Relaxed structures: I-43d Th3Sb4(110) on F-43m GaAs(110)

2 cells of Th3Sb4(110) on 6 of GaAs(110), with [001] along [1-1-1]; the film is strained by +3.8% and +3.8% in the plane and −2.5% along its normal. The learned potential PET-MAD placed the film on the substrate, for up to three pairs of terminations. DFT then relaxed up to 6 Å on each side of the interface, with the rest of the substrate held and the rest of the film rigid, and the same atoms of each slab alone.

The interface (72 As, 72 Ga, 56 Sb and 42 Th atoms), relaxed in r2SCAN+rVV10:
242
Lattice="7.9899 5.6497 0 -7.9899 11.2994 0 0 0 60.48" pbc="T T F"
As -0.008 1.229 7.342
As -4.003 6.878 7.342
As -0.008 6.878 7.342
As 3.987 6.878 7.342
As -4.003 12.528 7.342
As -0.008 12.528 7.342
Ga 1.99 2.421 8.011
Ga -2.005 8.071 8.011
Ga 1.99 8.071 8.011
Ga 5.985 8.071 8.011
Ga -2.005 13.72 8.011
Ga 1.99 13.72 8.011
Ga -0.001 0.015 9.495
Ga -3.996 5.665 9.495
Ga -0.001 5.665 9.495
Ga 3.994 5.665 9.495
Ga -3.996 11.314 9.495
Ga -0.001 11.314 9.495
As -2 4.246 9.595
As 1.995 4.246 9.595
As 5.99 4.246 9.595
As -5.995 9.896 9.595
As -2 9.896 9.595
As 1.995 9.896 9.595
As -0.001 1.387 11.561
Ga 1.997 2.811 11.593
As -3.996 7.037 11.561
As -0.001 7.037 11.561
As 3.994 7.037 11.561
Ga -1.998 8.46 11.593
Ga 1.997 8.46 11.593
Ga 5.992 8.46 11.593
As -3.996 12.687 11.561
As -0.001 12.687 11.561
Ga -1.998 14.11 11.593
Ga 1.997 14.11 11.593
Ga 0 0 13.575
As -1.998 4.237 13.575
As 1.998 4.237 13.575
As 5.992 4.237 13.575
Ga -3.995 5.65 13.575
Ga 0 5.65 13.575
Ga 3.995 5.65 13.575
As -5.992 9.887 13.575
As -1.997 9.887 13.575
As 1.997 9.887 13.575
Ga -3.995 11.299 13.575
Ga 0 11.299 13.575
As 0 1.412 15.572
Ga -1.997 2.825 15.572
Ga 1.998 2.825 15.572
As -3.995 7.062 15.572
As 0 7.062 15.572
As 3.995 7.062 15.572
Ga -5.992 8.475 15.572
Ga -1.998 8.475 15.572
Ga 1.998 8.475 15.572
As -3.995 12.712 15.572
As 0 12.712 15.572
Ga -1.998 14.124 15.572
Ga 0 0 17.57
As -1.998 4.237 17.57
As 1.998 4.237 17.57
As 5.992 4.237 17.57
Ga -3.995 5.65 17.57
Ga 0 5.65 17.57
Ga 3.995 5.65 17.57
As -5.992 9.887 17.57
As -1.997 9.887 17.57
As 1.997 9.887 17.57
Ga -3.995 11.299 17.57
Ga 0 11.299 17.57
As 0 1.412 19.567
Ga -1.997 2.825 19.567
Ga 1.998 2.825 19.567
As -3.995 7.062 19.567
As 0 7.062 19.567
As 3.995 7.062 19.567
Ga -5.992 8.475 19.567
Ga -1.998 8.475 19.567
Ga 1.998 8.475 19.567
As -3.995 12.712 19.567
As 0 12.712 19.567
Ga -1.998 14.124 19.567
Ga 0 0 21.565
As -1.998 4.237 21.565
As 1.998 4.237 21.565
As 5.992 4.237 21.565
Ga -3.995 5.65 21.565
Ga 0 5.65 21.565
Ga 3.995 5.65 21.565
As -5.992 9.887 21.565
As -1.997 9.887 21.565
As 1.997 9.887 21.565
Ga -3.995 11.299 21.565
Ga 0 11.299 21.565
As 0 1.412 23.562
Ga -1.997 2.825 23.562
Ga 1.998 2.825 23.562
As -3.995 7.062 23.562
As 0 7.062 23.562
As 3.995 7.062 23.562
Ga -5.992 8.475 23.562
Ga -1.998 8.475 23.562
Ga 1.998 8.475 23.562
As -3.995 12.712 23.562
As 0 12.712 23.562
Ga -1.998 14.124 23.562
Ga 4.033 5.546 25.472
As -5.995 9.903 25.538
As 1.941 9.927 25.494
Ga 3.999 11.245 25.475
Ga -0.007 0.037 25.593
As -1.977 4.231 25.562
As 1.988 4.211 25.583
Ga 0.011 5.669 25.605
As -2.003 9.899 25.563
Ga -3.988 11.34 25.618
Ga -0.055 11.362 25.625
As -1.94 15.49 25.611
Ga 1.962 8.26 27.249
As 4.033 7.027 27.358
As -3.966 7.103 27.403
Ga -1.902 8.426 27.503
Ga 1.936 14.092 27.498
As -0.022 1.455 27.621
Ga 5.957 8.52 27.612
As -3.986 12.769 27.643
Ga 1.993 2.896 27.679
As -0.006 6.91 27.727
As -0.041 12.688 27.761
Ga -2.033 14.241 27.759
Ga -3.677 5.209 28.787
As 2.17 9.764 29.185
As -5.961 10.009 29.307
Ga 3.833 5.752 29.395
Ga 7.944 5.67 29.626
As -2.121 9.66 29.577
Ga -0.052 10.945 29.586
Ga -3.951 11.427 29.734
As 1.986 4.199 29.756
As -1.955 4.006 29.931
As 5.841 4.357 29.91
Ga 0.041 5.854 30.237
Sb 2.736 7.83 30.875
Sb -5.292 8.424 31.301
Th -4.23 13.948 31.622
Sb 0.628 1.434 31.826
Th 3.604 10.971 31.898
Sb 0.491 10.314 32.17
Th 5.485 7.414 32.339
Th -2.708 10.13 32.438
Sb -1.391 13.181 33.015
Sb -1.364 4.691 33.139
Th 0.752 7.113 33.266
Th 0.836 15.495 33.427
Sb 3.208 4.966 33.796
Sb -4.752 11.974 34.166
Sb -4.759 7.644 34.267
Sb 3.371 9.076 34.29
Th 0.681 2.909 34.877
Sb 6.561 6.001 35.079
Sb -1.385 8.786 35.105
Th 0.618 11.466 35.052
Th -2.837 14.218 35.682
Th -2.75 5.714 35.808
Sb 0.653 5.945 36.335
Sb 0.564 14.459 36.402
Th 3.742 7.08 36.589
Th -4.248 9.905 36.589
Sb 2.454 1.767 37.387
Sb -1.54 3.183 37.379
Sb 2.454 10.242 37.387
Sb -1.54 11.657 37.379
Th 7.733 5.661 38.177
Th -0.257 8.486 38.177
Sb 4.595 4.532 38.429
Sb -3.395 7.356 38.429
Th 1.219 4.264 39.003
Th 1.219 12.738 39.003
Sb 2.579 7.382 39.587
Sb -5.41 10.207 39.587
Th 4.707 9.945 39.84
Th -3.283 12.769 39.84
Sb -0.737 1.998 40.642
Sb -0.734 6.233 40.621
Sb -0.737 10.473 40.642
Sb -0.734 14.708 40.621
Th 4.703 5.71 41.426
Th -3.286 8.534 41.426
Sb 2.577 3.142 41.678
Sb 2.577 11.617 41.678
Th 1.212 8.501 42.257
Th -6.778 11.326 42.257
Sb 4.597 8.77 42.835
Sb -3.393 11.595 42.835
Th -0.253 4.255 43.089
Th -0.253 12.729 43.089
Sb 6.449 4.592 43.886
Sb 2.455 6.007 43.878
Sb -1.54 7.417 43.886
Sb -5.534 8.832 43.878
Th 3.738 2.836 44.676
Th 3.738 11.311 44.676
Sb 0.6 1.707 44.928
Sb 0.6 10.181 44.928
Th 5.214 7.088 45.502
Th -2.776 9.913 45.502
Sb -1.415 4.557 46.086
Sb -1.415 13.031 46.086
Th 0.712 7.12 46.339
Th 0.711 15.594 46.339
Sb 3.259 4.823 47.141
Sb -4.731 7.648 47.141
Sb 3.261 9.058 47.12
Sb -4.729 11.883 47.12
Th 0.709 2.885 47.925
Th 0.708 11.359 47.925
Sb 6.572 5.967 48.177
Sb -1.417 8.792 48.177
Th -2.773 5.696 48.805
Th -2.773 14.171 48.805
Sb 0.57 5.992 49.337
Sb 0.57 14.467 49.337
Th 3.696 6.954 49.623
Th -4.293 9.779 49.623
Sb 2.426 10.158 50.225
Sb -5.564 12.983 50.225
Sb -1.53 3.034 50.376
Sb -1.53 11.509 50.376
Th 7.791 5.788 51.169
Th -0.199 8.613 51.169
Th 1.657 4.412 51.748
Sb 4.905 4.361 51.658
Sb -3.085 7.186 51.658
Th 1.656 12.887 51.748
Th 4.422 9.712 52.485
Th -3.567 12.537 52.485
Sb 2.386 7.32 52.716
Sb -5.604 10.145 52.716
Sb -0.681 2.791 53.188
Sb -0.681 11.266 53.188

The strained slab of I-43d Th3Sb4(110) alone (56 Sb and 42 Th atoms), relaxed in r2SCAN+rVV10:
98
Lattice="7.9899 5.6497 0 -7.9899 11.2994 0 0 0 35.84" pbc="T T F"
Sb 3.106 5.9 6.681
Sb -4.883 8.725 6.681
Sb 0.511 1.539 7.57
Th 3.423 2.902 7.623
Sb 0.511 10.014 7.57
Th 3.423 11.377 7.623
Th 5.373 7.262 8.345
Th -2.617 10.086 8.345
Sb -1.518 4.797 8.492
Sb -1.518 13.272 8.492
Th 0.936 7.002 8.925
Th 0.936 15.476 8.925
Sb 3.23 9.107 9.841
Sb -4.76 11.932 9.841
Sb 3.194 4.859 9.967
Sb -4.796 7.684 9.967
Th 0.592 2.84 10.605
Th 0.592 11.315 10.605
Sb 6.625 5.845 10.813
Sb -1.364 8.67 10.813
Th -2.784 5.647 11.381
Th -2.784 14.122 11.381
Sb 0.583 5.895 11.979
Sb 0.583 14.37 11.979
Th 3.734 7.022 12.246
Th -4.256 9.846 12.246
Sb -1.548 3.125 13.036
Sb 2.446 10.184 13.044
Sb -1.548 11.599 13.036
Sb -5.544 13.008 13.044
Th 7.724 5.603 13.834
Th -0.265 8.428 13.834
Sb 4.587 4.473 14.085
Sb -3.403 7.298 14.085
Th 1.21 4.206 14.659
Th 1.21 12.68 14.659
Sb 2.571 7.324 15.244
Sb -5.419 10.149 15.244
Th 4.698 9.887 15.497
Th -3.292 12.711 15.497
Sb -0.745 1.94 16.298
Sb -0.742 6.175 16.278
Sb -0.745 10.415 16.298
Sb -0.742 14.65 16.278
Th 4.695 5.652 17.083
Th -3.295 8.476 17.083
Sb 2.569 3.084 17.335
Sb 2.569 11.559 17.335
Th 1.204 8.443 17.914
Th -6.786 11.268 17.914
Sb 4.588 8.712 18.492
Sb -3.402 11.537 18.492
Th -0.261 4.197 18.745
Th -0.261 12.671 18.745
Sb 2.447 5.949 19.535
Sb -1.549 7.359 19.543
Sb -5.543 8.774 19.535
Sb -1.549 15.833 19.543
Th 3.73 2.778 20.333
Th 3.73 11.253 20.333
Sb 0.592 1.649 20.584
Sb 0.592 10.123 20.584
Th 5.205 7.03 21.159
Th -2.785 9.855 21.159
Sb -1.424 4.499 21.743
Sb -1.424 12.973 21.743
Th 0.703 7.062 21.996
Th 0.703 15.536 21.996
Sb 3.25 4.765 22.798
Sb -4.74 7.59 22.798
Sb 3.252 9 22.777
Sb -4.737 11.825 22.777
Th 0.7 2.827 23.582
Th 0.7 11.301 23.582
Sb 6.564 5.909 23.834
Sb -1.426 8.734 23.834
Th -2.781 5.638 24.462
Th -2.781 14.113 24.462
Sb 0.562 5.934 24.994
Sb 0.562 14.409 24.994
Th 3.688 6.896 25.28
Th -4.302 9.721 25.28
Sb 2.418 10.1 25.882
Sb -5.572 12.925 25.882
Sb -1.538 2.977 26.033
Sb -1.538 11.451 26.033
Th 7.782 5.73 26.825
Th -0.208 8.555 26.825
Sb 4.896 4.303 27.315
Sb -3.093 7.128 27.315
Th 1.648 4.354 27.405
Th 1.648 12.829 27.405
Th 4.414 9.654 28.142
Th -3.576 12.479 28.142
Sb 2.378 7.263 28.372
Sb -5.612 10.087 28.372
Sb -0.69 2.733 28.845
Sb -0.69 11.208 28.845
